Relaxed structures from a DFT study of the aqueous cleavage of the Si-O bond of Si(OH)F2-OH by F⁻; 3 further explicit waters

They can include metastable forms and fragments. Learned potentials proposed many of the starting structures.

The reactants' complex (3 F, 8 H, 5 O and 1 Si atoms, charge -1, singlet), relaxed in B3LYP-D4 in a continuum of water:
17
pbc="F F F"
O 1.034 -0.497 -1.715
Si 0.699 -1.842 -0.923
F -0.077 -2.814 -1.941
F 2.031 -2.669 -0.571
O -0.1 -1.695 0.465
F 1.361 1.59 -0.46
O 1.523 0.424 1.936
O -1.12 2.279 -0.143
O -2.148 -0.1 0.606
H 1.19 0.391 -1.204
H -0.916 -1.096 0.51
H 1.499 0.913 1.077
H 0.991 -0.37 1.757
H -1.162 2.939 0.565
H -0.149 2.073 -0.257
H -2.84 -0.326 -0.035
H -1.817 0.8 0.332

The products' complex (3 F, 8 H, 5 O and 1 Si atoms, charge -1, singlet), relaxed in B3LYP-D4 in a continuum of water:
17
pbc="F F F"
O 0.374 -1.77 -0.936
Si -0.969 -1.52 0.047
F -1.995 -2.249 -1.107
F -1.395 -2.695 1.12
O 1.635 1.345 0.956
F 0.097 -0.897 1.253
O -0.972 2.266 1.093
O -1.855 -0.126 -0.019
O 1.892 0.445 -1.67
H 0.153 -2.213 -1.77
H 1.807 1.198 -0.002
H -1.176 2.402 2.03
H -0.001 2.081 1.068
H 1.356 0.934 -2.313
H -1.525 0.655 0.48
H 1.353 -0.351 -1.447
H 1.221 0.497 1.218

An intermediate (3 F, 8 H, 5 O and 1 Si atoms, charge -1, singlet), relaxed in B3LYP-D4 in a continuum of water:
17
pbc="F F F"
O 0.137 1.62 1.289
Si 1.358 1.057 0.295
F 2.899 1.074 0.86
F 1.154 -0.498 0.959
O 1.08 0.421 -1.23
F 1.601 2.621 -0.363
O -1.048 -2.167 0.631
O -2.309 0.223 1.51
O -0.782 -1.443 -2.041
H -0.04 2.567 1.186
H 1.141 1.08 -1.938
H -0.223 -1.709 0.882
H -1.063 -2.044 -0.346
H -2.016 -0.666 1.213
H -1.483 0.752 1.464
H -0.323 -2.096 -2.591
H -0.084 -0.795 -1.779

An intermediate (3 F, 8 H, 5 O and 1 Si atoms, charge -1, singlet), relaxed in B3LYP-D4 in a continuum of water:
17
pbc="F F F"
O -0.913 -0.132 -1.356
Si -1.832 0.593 -0.236
F -1.754 2.211 -0.019
F -2.697 -0.298 0.826
O -0.482 0.538 1.103
F -3.168 0.761 -1.23
O 1.82 1.452 0.238
O 1.493 -0.836 -0.881
O 0.627 -1.826 1.324
H 0.064 -0.426 -1.183
H -0.159 -0.399 1.31
H 0.361 1.031 0.841
H 1.749 2.169 -0.41
H 1.84 0.587 -0.304
H 1.978 -1.256 -1.604
H 0.03 -2.571 1.16
H 1.044 -1.599 0.42

An intermediate (3 F, 8 H, 5 O and 1 Si atoms, charge -1, singlet), relaxed in B3LYP-D4 in a continuum of water:
17
pbc="F F F"
O 2.095 0.843 -1.276
Si 1.32 -0.524 -0.55
F 2.718 -0.863 0.376
F 0.466 -1.663 0.369
O -0.179 -0.099 -1.33
F 1.771 -1.667 -1.716
O -2.612 -0.415 -0.347
O -1.582 0.349 2.034
O 0.841 0.724 0.992
H 3.037 0.881 -1.069
H -1.703 -0.334 -0.764
H -2.834 -1.356 -0.396
H -0.073 0.607 1.388
H -0.077 0.634 -1.952
H -2.005 1.174 2.318
H -2.079 0.063 1.223
H 0.897 1.647 0.7

An intermediate (3 F, 8 H, 5 O and 1 Si atoms, charge -1, singlet), relaxed in B3LYP-D4 in a continuum of water:
17
pbc="F F F"
O 2.192 0.824 -1.127
Si 1.438 -0.445 -0.224
F 2.761 -0.813 0.768
F 0.454 -1.622 0.495
O -0.169 -0.204 -1.46
F 1.939 -1.605 -1.379
O -2.571 -0.363 -0.314
O -1.59 0.45 2.073
O 0.75 0.727 0.866
H 2.741 0.485 -1.845
H -1.073 -0.279 -1.031
H -2.866 -1.284 -0.241
H -0.69 0.601 1.658
H -0.139 0.666 -1.887
H -1.894 1.325 2.355
H -2.335 -0.089 0.611
H 1.054 1.626 0.682
